Relaxed crystal structures

CaAc2Te4 (I-42d), relaxed in r2SCAN+rVV10:
{"group": "I-42d", "cell": {"a": 9.804, "c": 10}, "sites": [["Ca", "4a", 0, 0, 0], ["Ac", "8d", 0.375, 0.25, 0.125], ["Te", "16e", 0.0733, 0.1823, 0.2995]]}

MgSc2S4 (P2/m), relaxed in r2SCAN+rVV10:
{"group": "P2/m", "cell": {"a": 6.302, "b": 3.695, "c": 6.309, "beta": 107.8}, "sites": [["Sc", "1a", 0, 0, 0], ["Sc", "1e", 0.5, 0.5, 0], ["Mg", "1f", 0, 0.5, 0.5], ["S", "2m", 0.2556, 0, 0.751], ["S", "2n", 0.76, 0.5, 0.7612]]}

CaSc2S4 (Cmcm), relaxed in r2SCAN+rVV10:
{"group": "Cmcm", "cell": {"a": 3.719, "b": 12.198, "c": 12.692}, "sites": [["Ca", "4c", 0, 0.388, 0.25], ["Sc", "8f", 0, 0.1345, 0.0688], ["S", "4c", 0, 0.0535, 0.25], ["S", "8f", 0, 0.2293, 0.6144], ["S", "4b", 0, 0.5, 0]]}

BaLa2Te4 (P2/m), relaxed in r2SCAN+rVV10:
{"group": "P2/m", "cell": {"a": 7.935, "b": 4.7, "c": 8.426, "beta": 107.92}, "sites": [["La", "1a", 0, 0, 0], ["La", "1e", 0.5, 0.5, 0], ["Ba", "1f", 0, 0.5, 0.5], ["Te", "2m", 0.2637, 0, 0.7698], ["Te", "2n", 0.7596, 0.5, 0.7781]]}

MgSc2S4 (C2/m), relaxed in r2SCAN+rVV10:
{"group": "C2/m", "cell": {"a": 6.332, "b": 11.189, "c": 12.112, "beta": 100.28}, "sites": [["Mg", "2a", 0, 0, 0], ["Mg", "4g", 0, 0.3345, 0], ["Sc", "8j", 0.7532, 0.3356, 0.2501], ["Sc", "4h", 0, 0.1598, 0.5], ["S", "4i", 0.3655, 0, 0.1222], ["S", "8j", 0.3821, 0.3258, 0.1248], ["S", "4i", 0.1328, 0, 0.3768], ["S", "8j", 0.1255, 0.3197, 0.3752]]}

CaY2Se4 (I-42d), relaxed in r2SCAN+rVV10:
{"group": "I-42d", "cell": {"a": 8.717, "c": 8.736}, "sites": [["Ca", "4a", 0, 0, 0], ["Y", "8d", 0.375, 0.25, 0.125], ["Se", "16e", 0.0709, 0.1796, 0.3101]]}

CaLu2Se4 (I41/amd), relaxed in r2SCAN+rVV10:
{"group": "I4_1/amd", "origin": 2, "cell": {"a": 8.915, "c": 9.281}, "sites": [["Ca", "4a", 0, 0.75, 0.125], ["Lu", "8d", 0, 0, 0.5], ["Se", "16h", 0, 0.0558, 0.2083]]}

CaY2Se4 (I-42d), relaxed in r2SCAN:
{"group": "I-42d", "cell": {"a": 8.761, "c": 8.784}, "sites": [["Ca", "4a", 0, 0, 0], ["Y", "8d", 0.3758, 0.25, 0.125], ["Se", "16e", 0.0699, 0.1803, 0.3114]]}
